Relaxed structures from a DFT study of CH3F adsorbed on bare Ir(111)

They can include metastable forms and reference structures, such as a clean host or a free molecule. Learned potentials proposed many of the starting structures, and made any amorphous part.

A slab (CFH3Ir64), relaxed in r2SCAN+rVV10 with the first 32 atoms held:
69
Lattice="10.8437 0 0 -5.4218 9.3909 0 0 0 24" pbc="T T F"
Ir 0 1.565 5
Ir 2.711 1.565 5
Ir 5.422 1.565 5
Ir 8.133 1.565 5
Ir -1.355 3.913 5
Ir 1.355 3.913 5
Ir 4.066 3.913 5
Ir 6.777 3.913 5
Ir -2.711 6.261 5
Ir 0 6.261 5
Ir 2.711 6.261 5
Ir 5.422 6.261 5
Ir -4.066 8.608 5
Ir -1.355 8.608 5
Ir 1.355 8.608 5
Ir 4.066 8.608 5
Ir 1.355 0.783 7.213
Ir 4.066 0.783 7.213
Ir 6.777 0.783 7.213
Ir 9.488 0.783 7.213
Ir 0 3.13 7.213
Ir 2.711 3.13 7.213
Ir 5.422 3.13 7.213
Ir 8.133 3.13 7.213
Ir -1.355 5.478 7.213
Ir 1.355 5.478 7.213
Ir 4.066 5.478 7.213
Ir 6.777 5.478 7.213
Ir -2.711 7.826 7.213
Ir 0 7.826 7.213
Ir 2.711 7.826 7.213
Ir 5.422 7.826 7.213
Ir -1.35 2.343 9.39
Ir 1.361 2.345 9.393
Ir 4.072 2.345 9.393
Ir 6.782 2.343 9.39
Ir -2.706 4.695 9.4
Ir 0.005 4.693 9.392
Ir 2.716 4.692 9.393
Ir 5.428 4.692 9.393
Ir -4.059 7.039 9.398
Ir -1.352 7.039 9.4
Ir 1.362 7.04 9.39
Ir 4.071 7.04 9.391
Ir -5.417 9.388 9.391
Ir -2.705 9.387 9.393
Ir 0.007 9.389 9.39
Ir 2.716 9.388 9.392
Ir 0.005 1.562 11.564
Ir 2.716 1.562 11.565
Ir 5.427 1.562 11.564
Ir 8.138 1.562 11.564
Ir -1.347 3.903 11.562
Ir 1.361 3.91 11.566
Ir 4.071 3.91 11.565
Ir 6.778 3.905 11.562
Ir -2.706 6.257 11.578
Ir 0.013 6.258 11.562
Ir 2.716 6.258 11.564
Ir 5.421 6.256 11.562
Ir -4.063 8.611 11.563
Ir -1.349 8.611 11.562
Ir 1.36 8.605 11.564
Ir 4.072 8.605 11.564
F -2.752 6.281 14.152
H -1.721 4.583 14.566
H -0.778 6.107 14.593
C -1.723 5.633 14.86
H -1.941 5.749 15.92

A slab (CFH3Ir64), relaxed in r2SCAN+rVV10 with the first 32 atoms held:
69
Lattice="10.8437 0 0 -5.4218 9.3909 0 0 0 24" pbc="T T F"
Ir 0 1.565 5
Ir 2.711 1.565 5
Ir 5.422 1.565 5
Ir 8.133 1.565 5
Ir -1.355 3.913 5
Ir 1.355 3.913 5
Ir 4.066 3.913 5
Ir 6.777 3.913 5
Ir -2.711 6.261 5
Ir 0 6.261 5
Ir 2.711 6.261 5
Ir 5.422 6.261 5
Ir -4.066 8.608 5
Ir -1.355 8.608 5
Ir 1.355 8.608 5
Ir 4.066 8.608 5
Ir 1.355 0.783 7.213
Ir 4.066 0.783 7.213
Ir 6.777 0.783 7.213
Ir 9.488 0.783 7.213
Ir 0 3.13 7.213
Ir 2.711 3.13 7.213
Ir 5.422 3.13 7.213
Ir 8.133 3.13 7.213
Ir -1.355 5.478 7.213
Ir 1.355 5.478 7.213
Ir 4.066 5.478 7.213
Ir 6.777 5.478 7.213
Ir -2.711 7.826 7.213
Ir 0 7.826 7.213
Ir 2.711 7.826 7.213
Ir 5.422 7.826 7.213
Ir -1.348 2.346 9.391
Ir 1.362 2.345 9.392
Ir 4.071 2.345 9.391
Ir 6.783 2.344 9.393
Ir -2.705 4.692 9.393
Ir 0.005 4.69 9.389
Ir 2.716 4.691 9.39
Ir 5.428 4.693 9.393
Ir -4.061 7.04 9.393
Ir -1.35 7.04 9.392
Ir 1.36 7.042 9.4
Ir 4.071 7.04 9.393
Ir -5.415 9.388 9.391
Ir -2.707 9.388 9.39
Ir 0.008 9.386 9.399
Ir 2.715 9.388 9.399
Ir 0.005 1.562 11.564
Ir 2.716 1.562 11.564
Ir 5.425 1.569 11.563
Ir 8.139 1.567 11.562
Ir -1.35 3.91 11.564
Ir 1.36 3.91 11.564
Ir 4.071 3.91 11.564
Ir 6.782 3.91 11.565
Ir -2.706 6.258 11.565
Ir 0.001 6.252 11.561
Ir 2.72 6.252 11.563
Ir 5.427 6.258 11.565
Ir -4.061 8.606 11.564
Ir -1.357 8.605 11.562
Ir 1.361 8.605 11.578
Ir 4.078 8.605 11.562
F 1.401 8.629 14.157
H 0.256 7.01 14.596
H -0.588 8.591 14.565
C 0.321 8.066 14.863
H 0.527 8.197 15.923

A slab (CFH3Ir64), relaxed in rev-vdW-DF2 with the first 32 atoms held:
69
Lattice="10.9141 0 0 -5.4571 9.4519 0 0 0 24.156" pbc="T T F"
Ir 0 1.575 5.033
Ir 2.729 1.575 5.033
Ir 5.457 1.575 5.033
Ir 8.186 1.575 5.033
Ir -1.364 3.938 5.033
Ir 1.364 3.938 5.033
Ir 4.092 3.938 5.033
Ir 6.821 3.938 5.033
Ir -2.729 6.302 5.033
Ir 0 6.302 5.033
Ir 2.729 6.302 5.033
Ir 5.457 6.302 5.033
Ir -4.092 8.664 5.033
Ir -1.364 8.664 5.033
Ir 1.364 8.664 5.033
Ir 4.092 8.664 5.033
Ir 1.364 0.788 7.26
Ir 4.092 0.788 7.26
Ir 6.821 0.788 7.26
Ir 9.55 0.788 7.26
Ir 0 3.15 7.26
Ir 2.729 3.15 7.26
Ir 5.457 3.15 7.26
Ir 8.186 3.15 7.26
Ir -1.364 5.514 7.26
Ir 1.364 5.514 7.26
Ir 4.092 5.514 7.26
Ir 6.821 5.514 7.26
Ir -2.729 7.877 7.26
Ir 0 7.877 7.26
Ir 2.729 7.877 7.26
Ir 5.457 7.877 7.26
Ir -1.359 2.36 9.453
Ir 1.368 2.361 9.453
Ir 4.098 2.36 9.453
Ir 6.827 2.361 9.451
Ir -2.724 4.722 9.452
Ir 0.005 4.722 9.452
Ir 2.733 4.724 9.454
Ir 5.462 4.723 9.454
Ir -4.088 7.086 9.454
Ir -1.36 7.088 9.458
Ir 1.368 7.087 9.453
Ir 4.097 7.086 9.453
Ir -5.453 9.449 9.452
Ir -2.723 9.449 9.457
Ir 0.003 9.449 9.458
Ir 2.734 9.45 9.451
Ir 0.004 1.573 11.64
Ir 2.731 1.577 11.639
Ir 5.462 1.578 11.637
Ir 8.189 1.573 11.64
Ir -1.361 3.936 11.64
Ir 1.368 3.936 11.64
Ir 4.097 3.936 11.641
Ir 6.825 3.936 11.64
Ir -2.727 6.297 11.638
Ir 0.006 6.296 11.638
Ir 2.732 6.299 11.641
Ir 5.461 6.299 11.64
Ir -4.093 8.661 11.638
Ir -1.361 8.662 11.648
Ir 1.373 8.661 11.638
Ir 4.096 8.663 11.64
F -1.414 8.633 14.405
H 5.089 0.893 14.79
H 0.581 8.811 14.806
C -0.367 9.288 15.09
H -0.558 9.181 16.165

A slab (CFH3Ir64), relaxed in vdW-DF2 with the first 32 atoms held:
69
Lattice="11.2731 0 0 -5.6365 9.7628 0 0 0 24.9504" pbc="T T F"
Ir 0 1.627 5.198
Ir 2.818 1.627 5.198
Ir 5.637 1.627 5.198
Ir 8.455 1.627 5.198
Ir -1.409 4.068 5.198
Ir 1.409 4.068 5.198
Ir 4.227 4.068 5.198
Ir 7.045 4.068 5.198
Ir -2.818 6.509 5.198
Ir 0 6.509 5.198
Ir 2.818 6.509 5.198
Ir 5.637 6.509 5.198
Ir -4.227 8.949 5.198
Ir -1.409 8.949 5.198
Ir 1.409 8.949 5.198
Ir 4.227 8.949 5.198
Ir 1.409 0.814 7.499
Ir 4.227 0.814 7.499
Ir 7.045 0.814 7.499
Ir 9.864 0.814 7.499
Ir 0 3.254 7.499
Ir 2.818 3.254 7.499
Ir 5.637 3.254 7.499
Ir 8.455 3.254 7.499
Ir -1.409 5.695 7.499
Ir 1.409 5.695 7.499
Ir 4.227 5.695 7.499
Ir 7.045 5.695 7.499
Ir -2.818 8.136 7.499
Ir 0 8.136 7.499
Ir 2.818 8.136 7.499
Ir 5.637 8.136 7.499
Ir 0.001 -0.001 9.759
Ir 8.457 0 9.758
Ir -1.408 2.44 9.759
Ir 1.41 2.44 9.759
Ir 4.229 2.44 9.76
Ir 7.048 2.441 9.758
Ir -2.817 4.879 9.758
Ir 0.002 4.88 9.759
Ir 2.82 4.881 9.76
Ir 5.638 4.88 9.76
Ir -4.226 7.321 9.76
Ir -1.408 7.322 9.764
Ir 1.41 7.321 9.76
Ir 4.229 7.321 9.76
Ir -2.816 9.762 9.763
Ir 0 9.761 9.764
Ir 0.003 1.625 12.022
Ir 2.819 1.63 12.021
Ir 5.64 1.631 12.02
Ir 8.456 1.625 12.023
Ir -1.407 4.067 12.022
Ir 1.411 4.066 12.022
Ir 4.23 4.066 12.023
Ir 7.048 4.066 12.022
Ir -2.819 6.504 12.02
Ir 0.005 6.503 12.021
Ir 2.82 6.508 12.023
Ir 5.639 6.507 12.022
Ir -4.229 8.947 12.021
Ir -1.408 8.947 12.027
Ir 1.417 8.947 12.02
Ir 4.229 8.948 12.022
F -1.479 8.901 14.954
H 5.29 0.789 15.4
H 0.524 8.983 15.384
C -0.389 9.499 15.676
H -0.597 9.373 16.736
